Relaxed structures: Im-3m Mo(110) on Pm-3m HfIr3(110)

6 cells of Mo(110) on 2 of HfIr3(110), with [1-1-1] along [1-10]; the film is strained by +1.8% and +1.8% in the plane and −1.3% along its normal. The learned potential PET-MAD placed the film on the substrate, for up to three pairs of terminations. DFT then relaxed up to 6 Å on each side of the interface, with the rest of the substrate held and the rest of the film rigid, and the same atoms of each slab alone.

The interface (Hf10Ir30Mo36), relaxed in r2SCAN+rVV10:
76
Lattice="0 5.5522 0 -7.852 0 0 0 0 38.4" pbc="T T F"
Hf -3.926 2.776 6.61
Hf 0 2.776 6.61
Ir -7.851 5.548 6.628
Ir -3.925 5.548 6.628
Ir -5.888 1.383 7.848
Ir -1.962 1.383 7.848
Ir -5.888 4.165 7.845
Ir -1.962 4.165 7.845
Hf -3.929 0 9.31
Hf -0.002 0 9.31
Ir -7.85 2.775 9.255
Ir -3.924 2.775 9.255
Ir -5.889 1.394 10.67
Ir -1.963 1.394 10.67
Ir -5.889 4.156 10.672
Ir -1.963 4.156 10.672
Ir -3.926 0 12.066
Ir 0 0 12.066
Hf -3.926 2.776 12.066
Hf 0 2.776 12.066
Ir -5.889 1.388 13.454
Ir -1.963 1.388 13.454
Ir -5.889 4.164 13.454
Ir -1.963 4.164 13.454
Hf 0 0 14.843
Ir -3.926 2.776 14.848
Hf -3.926 0 14.851
Ir 0 2.776 14.858
Ir -5.892 1.399 16.226
Ir -1.957 1.377 16.24
Ir -5.896 4.175 16.241
Ir -1.96 4.154 16.225
Hf -3.926 2.777 17.582
Hf -0.001 2.776 17.621
Ir -3.926 0 17.683
Ir 0 0 17.663
Ir -5.9 1.172 18.957
Ir -2.009 1.556 18.983
Ir -5.845 3.997 18.984
Ir -1.954 4.382 18.957
Mo -3.931 1.279 20.824
Mo -3.935 4.274 20.827
Mo -6.579 2.437 21.013
Mo -1.292 3.116 21.015
Mo -1.239 0.345 21.073
Mo -6.632 5.21 21.068
Mo -5.247 0.482 23.111
Mo -2.651 2.299 23.1
Mo -5.219 3.255 23.098
Mo -2.624 5.072 23.113
Mo -0.006 1.401 23.218
Mo -0.011 4.154 23.218
Mo -1.331 0.472 25.331
Mo -3.932 1.39 25.321
Mo -6.541 2.305 25.336
Mo -1.33 3.249 25.337
Mo -3.94 4.165 25.322
Mo -6.54 5.082 25.331
Mo -5.244 0.464 27.517
Mo -0.009 1.389 27.517
Mo -2.627 2.314 27.517
Mo -5.244 3.24 27.517
Mo -0.009 4.165 27.517
Mo -2.627 5.09 27.517
Mo -1.316 0.465 29.725
Mo -3.933 1.39 29.725
Mo -6.551 2.315 29.725
Mo -1.316 3.241 29.725
Mo -3.933 4.166 29.725
Mo -6.551 5.091 29.725
Mo -5.241 0.463 31.795
Mo -0.007 1.388 31.795
Mo -2.624 2.314 31.795
Mo -5.241 3.239 31.795
Mo -0.007 4.165 31.795
Mo -2.624 5.09 31.795

The strained slab of Im-3m Mo(110) alone (Mo36), relaxed in r2SCAN+rVV10:
36
Lattice="0 5.5522 0 -7.852 0 0 0 0 24" pbc="T T F"
Mo -1.322 0.464 6.615
Mo -3.939 1.39 6.615
Mo -6.557 2.315 6.615
Mo -1.322 3.24 6.615
Mo -3.939 4.166 6.615
Mo -6.557 5.091 6.615
Mo -5.247 0.465 8.678
Mo -0.013 1.39 8.678
Mo -2.63 2.315 8.678
Mo -5.247 3.241 8.678
Mo -0.013 4.166 8.678
Mo -2.63 5.091 8.678
Mo -1.321 0.465 10.891
Mo -3.939 1.39 10.891
Mo -6.556 2.315 10.891
Mo -1.321 3.241 10.891
Mo -3.939 4.166 10.891
Mo -6.556 5.091 10.891
Mo -5.248 0.465 13.085
Mo -0.014 1.39 13.085
Mo -2.631 2.315 13.085
Mo -5.248 3.241 13.085
Mo -0.014 4.166 13.085
Mo -2.631 5.091 13.085
Mo -1.32 0.465 15.293
Mo -3.937 1.391 15.293
Mo -6.555 2.316 15.293
Mo -1.32 3.242 15.293
Mo -3.937 4.167 15.293
Mo -6.555 5.092 15.293
Mo -5.246 0.464 17.363
Mo -0.011 1.389 17.363
Mo -2.628 2.314 17.363
Mo -5.246 3.24 17.363
Mo -0.011 4.165 17.363
Mo -2.628 5.091 17.363

The interface (Hf10Ir30Mo36), relaxed in r2SCAN+rVV10:
76
Lattice="0 5.5522 0 -7.852 0 0 0 0 38.4" pbc="T T F"
Ir -5.889 1.401 6.516
Ir -1.963 1.401 6.516
Ir -5.886 4.157 6.515
Ir -1.96 4.157 6.515
Ir -7.849 2.779 7.714
Ir -3.923 2.779 7.714
Hf -3.926 0.004 7.774
Hf 0 0.004 7.774
Ir -5.888 1.38 9.16
Ir -1.962 1.38 9.16
Ir -5.89 4.173 9.161
Ir -1.964 4.173 9.161
Hf -3.928 2.778 10.543
Hf -0.002 2.778 10.543
Ir -7.85 0.001 10.552
Ir -3.924 0.001 10.552
Ir -5.889 1.388 11.934
Ir -1.963 1.388 11.934
Ir -5.889 4.164 11.934
Ir -1.963 4.164 11.934
Hf -3.926 0 13.322
Hf 0 0 13.322
Ir -3.926 2.776 13.322
Ir 0 2.776 13.322
Ir -5.889 1.395 14.715
Ir -1.972 1.396 14.721
Ir -5.892 4.162 14.718
Ir -1.962 4.16 14.724
Hf -0.003 2.756 16.046
Ir -3.927 0.015 16.075
Hf -3.925 2.798 16.088
Ir -0.005 5.541 16.086
Ir -5.904 1.416 17.518
Ir -1.977 1.426 17.539
Ir -5.89 4.141 17.539
Ir -1.941 4.138 17.526
Hf -7.835 0.124 18.734
Hf -3.947 5.449 18.706
Ir -7.835 2.907 18.884
Ir -3.984 2.663 18.962
Mo -5.543 1.364 20.906
Mo -5.56 4.181 20.922
Mo -2.785 3.388 20.979
Mo -2.778 0.554 21.113
Mo -0.253 2.209 21.166
Mo -0.272 5.004 21.29
Mo -4.206 2.337 23.146
Mo -6.753 3.201 23.237
Mo -4.192 5.094 23.157
Mo -6.774 0.446 23.258
Mo -1.594 1.389 23.287
Mo -1.571 4.131 23.286
Mo -2.889 0.469 25.405
Mo -5.482 1.371 25.408
Mo -0.243 2.303 25.435
Mo -2.898 3.234 25.419
Mo -5.477 4.154 25.408
Mo -0.257 5.068 25.423
Mo -6.802 0.452 27.61
Mo -1.567 1.377 27.61
Mo -4.185 2.303 27.61
Mo -6.802 3.228 27.61
Mo -1.567 4.153 27.61
Mo -4.185 5.079 27.61
Mo -2.874 0.453 29.818
Mo -5.491 1.378 29.818
Mo -0.257 2.303 29.818
Mo -2.874 3.229 29.818
Mo -5.491 4.154 29.818
Mo -0.257 5.08 29.818
Mo -6.8 0.451 31.889
Mo -1.565 1.376 31.889
Mo -4.182 2.302 31.889
Mo -6.8 3.227 31.889
Mo -1.565 4.152 31.889
Mo -4.182 5.078 31.889
